Relaxed structures: Ca4AsSbO

In Ca4AsSbO, every Sb atom was replaced by P or Bi. Each began in the structure of Ca4AsSbO, and the atoms and the lattice relaxed within its symmetry.

Ca4AsSbO (I4mm), relaxed in r2SCAN (our DFT code):
{"group": "I4mm", "cell": {"a": 4.593, "c": 16.126}, "sites": [["As", "2a", 0, 0, 0.4711], ["Ca", "2a", 0, 0, 0.6538], ["Ca", "2a", 0, 0, 0.9997], ["Ca", "4b", 0, 0.5, 0.3416], ["O", "2a", 0, 0, 0.8536], ["Sb", "2a", 0, 0, 0.1971]]}

Ca4AsSbO (I4mm), relaxed in AM05 (VASP):
{"group": "I4mm", "cell": {"a": 4.572, "c": 16.042}, "sites": [["As", "2a", 0, 0, 0.4712], ["Ca", "2a", 0, 0, 0.6541], ["Ca", "2a", 0, 0, 0.9998], ["Ca", "4b", 0, 0.5, 0.3414], ["O", "2a", 0, 0, 0.8536], ["Sb", "2a", 0, 0, 0.1969]]}

Ca4AsSbO (I4mm), relaxed in vdW-DF (SIESTA):
{"group": "I4mm", "cell": {"a": 4.668, "c": 16.296}, "sites": [["As", "2a", 0, 0, 0.4721], ["Ca", "2a", 0, 0, 0.6557], ["Ca", "2a", 0, 0, 0.9998], ["Ca", "4b", 0, 0.5, 0.3412], ["O", "2a", 0, 0, 0.8517], ["Sb", "2a", 0, 0, 0.1967]]}

Ca4AsPO (I4mm), relaxed in r2SCAN (our DFT code):
{"group": "I4mm", "cell": {"a": 4.508, "c": 15.25}, "sites": [["As", "2a", 0, 0, 0.4745], ["Ca", "2a", 0, 0, 0.013], ["Ca", "2a", 0, 0, 0.6674], ["Ca", "4b", 0, 0.5, 0.3353], ["O", "2a", 0, 0, 0.8313], ["P", "2a", 0, 0, 0.2016]]}

Ca4AsPO (I4mm), relaxed in PBEsol (our DFT code):
{"group": "I4mm", "cell": {"a": 4.472, "c": 15.126}, "sites": [["As", "2a", 0, 0, 0.4745], ["Ca", "2a", 0, 0, 0.0133], ["Ca", "2a", 0, 0, 0.6675], ["Ca", "4b", 0, 0.5, 0.3353], ["O", "2a", 0, 0, 0.8307], ["P", "2a", 0, 0, 0.2018]]}

Ca4AsPO (I4mm), relaxed in AM05 (VASP):
{"group": "I4mm", "cell": {"a": 4.489, "c": 15.185}, "sites": [["As", "2a", 0, 0, 0.4746], ["Ca", "2a", 0, 0, 0.0138], ["Ca", "2a", 0, 0, 0.6675], ["Ca", "4b", 0, 0.5, 0.3352], ["O", "2a", 0, 0, 0.8302], ["P", "2a", 0, 0, 0.2018]]}

Ca4AsPO (I4mm), relaxed in vdW-DF (SIESTA):
{"group": "I4mm", "cell": {"a": 4.58, "c": 15.451}, "sites": [["As", "2a", 0, 0, 0.4749], ["Ca", "2a", 0, 0, 0.0126], ["Ca", "2a", 0, 0, 0.6671], ["Ca", "4b", 0, 0.5, 0.3352], ["O", "2a", 0, 0, 0.8322], ["P", "2a", 0, 0, 0.2012]]}

Ca4AsBiO (I4mm), relaxed in r2SCAN (our DFT code):
{"group": "I4mm", "cell": {"a": 4.612, "c": 16.351}, "sites": [["As", "2a", 0, 0, 0.4703], ["Bi", "2a", 0, 0, 0.1963], ["Ca", "2a", 0, 0, 0.6506], ["Ca", "2a", 0, 0, 0.9986], ["Ca", "4b", 0, 0.5, 0.343], ["O", "2a", 0, 0, 0.8567]]}

Ca4AsBiO (I4mm), relaxed in PBEsol (our DFT code):
{"group": "I4mm", "cell": {"a": 4.573, "c": 16.216}, "sites": [["As", "2a", 0, 0, 0.4703], ["Bi", "2a", 0, 0, 0.1962], ["Ca", "2a", 0, 0, 0.6508], ["Ca", "2a", 0, 0, 0.9987], ["Ca", "4b", 0, 0.5, 0.3429], ["O", "2a", 0, 0, 0.8567]]}

Ca4AsBiO (I4mm), relaxed in AM05 (VASP):
{"group": "I4mm", "cell": {"a": 4.591, "c": 16.273}, "sites": [["As", "2a", 0, 0, 0.4704], ["Bi", "2a", 0, 0, 0.1961], ["Ca", "2a", 0, 0, 0.6507], ["Ca", "2a", 0, 0, 0.9987], ["Ca", "4b", 0, 0.5, 0.3429], ["O", "2a", 0, 0, 0.8568]]}

Ca4AsBiO (I4mm), relaxed in vdW-DF (SIESTA):
{"group": "I4mm", "cell": {"a": 4.688, "c": 16.556}, "sites": [["As", "2a", 0, 0, 0.4712], ["Bi", "2a", 0, 0, 0.1959], ["Ca", "2a", 0, 0, 0.6518], ["Ca", "2a", 0, 0, 0.9986], ["Ca", "4b", 0, 0.5, 0.3427], ["O", "2a", 0, 0, 0.8555]]}

Ca4AsBiO (I4mm), held on the lattice of Ca4AsSbO, relaxed in r2SCAN (our DFT code):
{"group": "I4mm", "cell": {"a": 4.593, "c": 16.127}, "sites": [["As", "2a", 0, 0, 0.4708], ["Bi", "2a", 0, 0, 0.1961], ["Ca", "2a", 0, 0, 0.6524], ["Ca", "2a", 0, 0, 0.999], ["Ca", "4b", 0, 0.5, 0.3427], ["O", "2a", 0, 0, 0.8548]]}

Ca4AsBiO (I4mm), held on the lattice of Ca4AsSbO, relaxed in PBEsol (our DFT code):
{"group": "I4mm", "cell": {"a": 4.553, "c": 15.975}, "sites": [["As", "2a", 0, 0, 0.4708], ["Bi", "2a", 0, 0, 0.1959], ["Ca", "2a", 0, 0, 0.6528], ["Ca", "2a", 0, 0, 0.9991], ["Ca", "4b", 0, 0.5, 0.3425], ["O", "2a", 0, 0, 0.8547]]}

Ca4AsBiO (I4mm), held on the lattice of Ca4AsSbO, relaxed in AM05 (VASP):
{"group": "I4mm", "cell": {"a": 4.572, "c": 16.042}, "sites": [["As", "2a", 0, 0, 0.4709], ["Bi", "2a", 0, 0, 0.1959], ["Ca", "2a", 0, 0, 0.6526], ["Ca", "2a", 0, 0, 0.9991], ["Ca", "4b", 0, 0.5, 0.3425], ["O", "2a", 0, 0, 0.8548]]}

Ca4AsBiO (I4mm), held on the lattice of Ca4AsSbO, relaxed in vdW-DF (SIESTA):
{"group": "I4mm", "cell": {"a": 4.668, "c": 16.297}, "sites": [["As", "2a", 0, 0, 0.4718], ["Bi", "2a", 0, 0, 0.1956], ["Ca", "2a", 0, 0, 0.6543], ["Ca", "2a", 0, 0, 0.999], ["Ca", "4b", 0, 0.5, 0.3423], ["O", "2a", 0, 0, 0.853]]}
